ZnInN (P4/nmm)

ZnInN was modelled from CaInN (P4/nmm; itself a constructed crystal) by replacing Ca by Zn.

We optimised the atoms and lattice with plane-wave r2SCAN+rVV10 in VASP, keeping the symmetry. For comparison we relaxed it with rev-vdW-DF2 (VASP).

Computing times, on virtual CPUs of a shared Intel Xeon server
Method | k-points | One run
r2SCAN+rVV10 (VASP) | 12×12×4 | 3.1 min on 6 CPUs
rev-vdW-DF2 (VASP) | 12×12×4 | 2.7 min on 1 CPU
MVS (VASP) | 12×12×4 | 5 min on 2 CPUs
revTPSS (VASP) | 12×12×4 | 4.5 min on 4 CPUs
HSE06 (VASP) | 10×10×4 | 19 min on 16 CPUs
One run is the wall time to compute the 6-atom cell from scratch, at fixed geometry with those k-points, plus any analysis of its bands, orbitals and charges, which differs between methods. HSE06 (VASP) takes its exact exchange from every second k-point along each axis.

The density of states is a broadened average over interpolated bands, and can be 20% or more from the value at the Fermi level itself.

The crystal is tetragonal (P4/nmm). Its primitive cell in extended XYZ format, in Å:
6
Lattice="2.984 0 0 0 2.984 0 0 0 10.2849" pbc="T T T"
N 1.492 0 9.035
N 0 1.492 1.25
Zn 1.492 0 0.978
Zn 0 1.492 9.307
In 1.492 0 6.754
In 0 1.492 3.531

In r2SCAN+rVV10 it is unstable against its elements.

Method | Formation energy (eV/atom) | Volume per atom (Å³) | Density of states at E_F (states/eV per atom)
r2SCAN+rVV10 | 0.192 | 15.26 | 0.32
rev-vdW-DF2 | 0.268 | 15.62 | 0.35

It has no band gap in r2SCAN+rVV10. It has none in HSE06 either. Local-orbital LDA in the program SIESTA disagrees on the formation energy, giving −0.047 eV/atom.